Relaxed surfaces of Al4Nb3O14 (P-1)

Miller indices refer to the conventional cell with roughly a = 7.4 Å, b = 12.8 Å, c = 4.5 Å, alpha = 90.0°, beta = 90.0°, gamma = 90.0°. A slab's termination, or an adsorbate's site, needn't be the most stable one. Unless it was free, the lattice is the bulk crystal's, which may come from another functional.

A (010) slab (16 Al, 12 Nb and 56 O atoms, net moment 4 μB), relaxed in r2SCAN:
84
Lattice="7.351 0 0 0.1967 9.1667 0 0 0 27.6263" pbc="T T F"
O 6.042 7.658 7.291
O 5.838 3.226 7.45
O 1.727 8.533 7.738
O 4.074 5.518 7.907
Al 7.4 8.532 7.917
O 4.18 1.015 7.951
Al 2.911 0.006 8.552
O 1.268 3.8 8.566
Nb 5.364 6.594 8.674
O 6.912 0.897 8.831
Nb 5.342 2.255 8.762
Al 2.873 4.608 8.768
O 6.839 5.507 8.979
O 3.702 3.274 9.527
O 3.89 7.84 9.454
O 6.998 8.002 9.697
O 2.117 1.013 9.856
O 2.194 5.733 9.94
Al 0.376 4.465 10.142
Al 0.556 0.202 10.252
O 6.428 3.183 10.419
O 5.003 6.113 10.773
O 4.715 1.344 10.861
Nb 2.998 2.214 11.202
Nb 3.098 6.861 11.155
O 1.575 3.522 11.313
O 1.711 8.141 11.357
O 0.051 0.996 11.736
O 7.442 5.564 11.666
Nb 5.933 2.264 12.146
O 4.224 3.303 12.403
Nb 6.035 6.706 12.356
O 4.424 7.893 12.397
O 2.635 0.973 12.636
O 2.745 5.579 12.6
Al 1.168 4.534 12.854
Al 1.252 9.164 12.906
O 6.962 3.501 13.22
O 7.116 8.036 13.262
O 5.339 0.967 13.555
O 5.344 5.528 13.605
Al 3.722 4.499 13.847
Al 3.976 9.15 13.78
O 2.354 8.122 14.022
O 2.163 3.515 14.071
O 0.54 0.982 14.406
O 0.583 5.614 14.365
Al 6.447 4.486 14.72
Al 6.53 9.116 14.773
O 4.867 3.51 14.99
O 4.954 8.07 15.026
O 3.278 1.179 15.223
O 3.274 5.757 15.229
Nb 1.664 6.944 15.27
Nb 1.569 2.219 15.481
O 0.1 3.487 15.89
O 0.257 8.086 15.961
O 5.927 0.961 16.313
O 5.988 5.508 16.269
Nb 4.504 2.269 16.424
Nb 4.601 6.789 16.471
O 2.787 3.139 16.765
O 2.696 7.537 16.854
O 1.074 1.3 17.208
Al 6.946 4.281 17.374
Al 7.126 0.018 17.485
O 5.505 7.916 17.686
O 5.384 3.47 17.77
O 0.7 5.647 17.93
O 3.8 1.209 18.099
O 3.808 5.809 18.172
O 0.859 8.142 18.647
O 0.59 3.586 18.795
Nb 2.16 2.228 18.864
Al 4.826 9.042 18.859
Nb 2.334 7.055 18.952
O 6.234 0.683 19.06
Al 4.591 4.477 19.074
O 3.322 3.468 19.675
Al 0.299 5.118 19.71
O 3.625 8.132 19.719
O 5.972 5.117 19.888
O 1.664 1.257 20.177
O 1.657 5.991 20.335

A (010) slab with H added as an adsorbate (16 Al, 1 H, 12 Nb and 56 O atoms, net moment 3 μB), relaxed in r2SCAN with the first 63 atoms held:
85
Lattice="7.351 0 0 0.1967 9.1667 0 0 0 27.6263" pbc="T T F"
O 6.042 7.658 6.041
O 5.838 3.226 6.2
O 1.727 8.533 6.488
O 4.18 1.015 6.701
O 4.074 5.518 6.657
Al 7.4 8.532 6.667
Al 2.911 0.006 7.302
O 1.268 3.8 7.316
Nb 5.364 6.594 7.424
Nb 5.342 2.255 7.512
Al 2.873 4.608 7.518
O 6.912 0.897 7.581
O 6.839 5.507 7.729
O 3.89 7.84 8.204
O 3.702 3.274 8.277
O 6.998 8.002 8.447
O 2.117 1.013 8.606
O 2.194 5.733 8.69
Al 0.376 4.465 8.892
Al 0.556 0.202 9.002
O 6.428 3.183 9.169
O 5.003 6.113 9.523
O 4.715 1.344 9.611
Nb 3.098 6.861 9.905
Nb 2.998 2.214 9.952
O 1.575 3.522 10.063
O 1.711 8.141 10.107
O 7.442 5.564 10.416
O 0.051 0.996 10.486
Nb 5.933 2.264 10.896
Nb 6.035 6.706 11.106
O 4.424 7.893 11.147
O 4.224 3.303 11.153
O 2.635 0.973 11.386
O 2.745 5.579 11.35
Al 1.168 4.534 11.604
Al 1.252 9.164 11.656
O 6.962 3.501 11.97
O 7.116 8.036 12.012
O 5.339 0.967 12.305
O 5.344 5.528 12.355
Al 3.976 9.15 12.53
Al 3.722 4.499 12.597
O 2.163 3.515 12.821
O 2.354 8.122 12.772
O 0.583 5.614 13.115
O 0.54 0.982 13.156
Al 6.447 4.486 13.47
Al 6.53 9.116 13.523
O 4.867 3.51 13.74
O 4.954 8.07 13.776
O 3.278 1.179 13.973
O 3.274 5.757 13.979
Nb 1.664 6.944 14.02
Nb 1.569 2.219 14.231
O 0.1 3.487 14.64
O 0.257 8.086 14.711
O 5.988 5.508 15.019
O 5.927 0.961 15.063
Nb 4.504 2.269 15.174
Nb 4.601 6.789 15.221
O 2.787 3.139 15.515
O 2.696 7.537 15.604
O 1.053 1.3 15.952
Al 6.939 4.283 16.116
Al 7.304 9.155 16.251
O 5.512 7.958 16.423
O 5.379 3.47 16.517
O 0.698 5.648 16.671
O 3.751 1.197 16.831
O 3.838 5.811 16.927
O 0.918 8.121 17.371
O 0.602 3.603 17.516
Nb 2.148 2.226 17.578
Al 4.836 9.079 17.616
Nb 2.365 7.058 17.709
O 6.22 0.673 17.835
Al 4.595 4.461 17.831
O 3.317 3.444 18.422
Al 0.307 5.126 18.448
H 6.872 0.786 18.543
O 3.642 8.159 18.483
O 5.98 5.086 18.655
O 1.445 1.306 18.86
O 1.668 5.983 19.084

A (010) slab (16 Al, 12 Nb and 56 O atoms, net moment 4 μB), relaxed in HSE06+D4 with the first 63 atoms held:
84
Lattice="7.351 0 0 0.1967 9.1667 0 0 0 27.6263" pbc="T T F"
O 6.042 7.658 6.041
O 5.838 3.226 6.2
O 1.727 8.533 6.488
O 4.18 1.015 6.701
O 4.074 5.518 6.657
Al 7.4 8.532 6.667
Al 2.911 0.006 7.302
O 1.268 3.8 7.316
Nb 5.364 6.594 7.424
Nb 5.342 2.255 7.512
Al 2.873 4.608 7.518
O 6.912 0.897 7.581
O 6.839 5.507 7.729
O 3.89 7.84 8.204
O 3.702 3.274 8.277
O 6.998 8.002 8.447
O 2.117 1.013 8.606
O 2.194 5.733 8.69
Al 0.376 4.465 8.892
Al 0.556 0.202 9.002
O 6.428 3.183 9.169
O 5.003 6.113 9.523
O 4.715 1.344 9.611
Nb 3.098 6.861 9.905
Nb 2.998 2.214 9.952
O 1.575 3.522 10.063
O 1.711 8.141 10.107
O 7.442 5.564 10.416
O 0.051 0.996 10.486
Nb 5.933 2.264 10.896
Nb 6.035 6.706 11.106
O 4.424 7.893 11.147
O 4.224 3.303 11.153
O 2.635 0.973 11.386
O 2.745 5.579 11.35
Al 1.168 4.534 11.604
Al 1.252 9.164 11.656
O 6.962 3.501 11.97
O 7.116 8.036 12.012
O 5.339 0.967 12.305
O 5.344 5.528 12.355
Al 3.976 9.15 12.53
Al 3.722 4.499 12.597
O 2.163 3.515 12.821
O 2.354 8.122 12.772
O 0.583 5.614 13.115
O 0.54 0.982 13.156
Al 6.447 4.486 13.47
Al 6.53 9.116 13.523
O 4.867 3.51 13.74
O 4.954 8.07 13.776
O 3.278 1.179 13.973
O 3.274 5.757 13.979
Nb 1.664 6.944 14.02
Nb 1.569 2.219 14.231
O 0.1 3.487 14.64
O 0.257 8.086 14.711
O 5.988 5.508 15.019
O 5.927 0.961 15.063
Nb 4.504 2.269 15.174
Nb 4.601 6.789 15.221
O 2.787 3.139 15.515
O 2.696 7.537 15.604
O 1.079 1.317 15.937
Al 6.929 4.277 16.108
Al 7.151 0.028 16.211
O 5.489 7.915 16.416
O 5.377 3.46 16.497
O 0.716 5.643 16.621
O 3.799 1.227 16.825
O 3.807 5.827 16.892
O 0.874 8.148 17.368
O 0.615 3.623 17.499
Nb 2.171 2.26 17.583
Al 4.813 9.053 17.567
Nb 2.335 7.091 17.67
O 6.23 0.688 17.791
Al 4.586 4.493 17.781
O 3.329 3.486 18.392
Al 0.31 5.132 18.421
O 3.621 8.151 18.434
O 5.985 5.135 18.553
O 1.667 1.301 18.881
O 1.659 6.011 19.03

A (010) slab with H added as an adsorbate (16 Al, 1 H, 12 Nb and 56 O atoms, net moment 3 μB), relaxed in HSE06+D4 with the first 63 atoms held:
85
Lattice="7.351 0 0 0.1967 9.1667 0 0 0 27.6263" pbc="T T F"
O 6.042 7.658 6.041
O 5.838 3.226 6.2
O 1.727 8.533 6.488
O 4.18 1.015 6.701
O 4.074 5.518 6.657
Al 7.4 8.532 6.667
Al 2.911 0.006 7.302
O 1.268 3.8 7.316
Nb 5.364 6.594 7.424
Nb 5.342 2.255 7.512
Al 2.873 4.608 7.518
O 6.912 0.897 7.581
O 6.839 5.507 7.729
O 3.89 7.84 8.204
O 3.702 3.274 8.277
O 6.998 8.002 8.447
O 2.117 1.013 8.606
O 2.194 5.733 8.69
Al 0.376 4.465 8.892
Al 0.556 0.202 9.002
O 6.428 3.183 9.169
O 5.003 6.113 9.523
O 4.715 1.344 9.611
Nb 3.098 6.861 9.905
Nb 2.998 2.214 9.952
O 1.575 3.522 10.063
O 1.711 8.141 10.107
O 7.442 5.564 10.416
O 0.051 0.996 10.486
Nb 5.933 2.264 10.896
Nb 6.035 6.706 11.106
O 4.424 7.893 11.147
O 4.224 3.303 11.153
O 2.635 0.973 11.386
O 2.745 5.579 11.35
Al 1.168 4.534 11.604
Al 1.252 9.164 11.656
O 6.962 3.501 11.97
O 7.116 8.036 12.012
O 5.339 0.967 12.305
O 5.344 5.528 12.355
Al 3.976 9.15 12.53
Al 3.722 4.499 12.597
O 2.163 3.515 12.821
O 2.354 8.122 12.772
O 0.583 5.614 13.115
O 0.54 0.982 13.156
Al 6.447 4.486 13.47
Al 6.53 9.116 13.523
O 4.867 3.51 13.74
O 4.954 8.07 13.776
O 3.278 1.179 13.973
O 3.274 5.757 13.979
Nb 1.664 6.944 14.02
Nb 1.569 2.219 14.231
O 0.1 3.487 14.64
O 0.257 8.086 14.711
O 5.988 5.508 15.019
O 5.927 0.961 15.063
Nb 4.504 2.269 15.174
Nb 4.601 6.789 15.221
O 2.787 3.139 15.515
O 2.696 7.537 15.604
O 1.063 1.315 15.93
Al 6.922 4.28 16.1
Al 7.129 0.009 16.23
O 5.485 7.947 16.404
O 5.371 3.459 16.494
O 0.713 5.65 16.61
O 3.752 1.216 16.812
O 3.828 5.823 16.9
O 0.927 8.13 17.341
Nb 2.154 2.254 17.549
O 0.629 3.639 17.469
Al 4.835 9.091 17.579
Nb 2.371 7.094 17.674
O 6.223 0.669 17.799
Al 4.586 4.474 17.787
O 3.322 3.454 18.391
Al 0.32 5.144 18.403
O 3.639 8.182 18.448
H 6.866 0.783 18.513
O 5.993 5.105 18.562
O 1.437 1.348 18.812
O 1.67 6.007 19.027
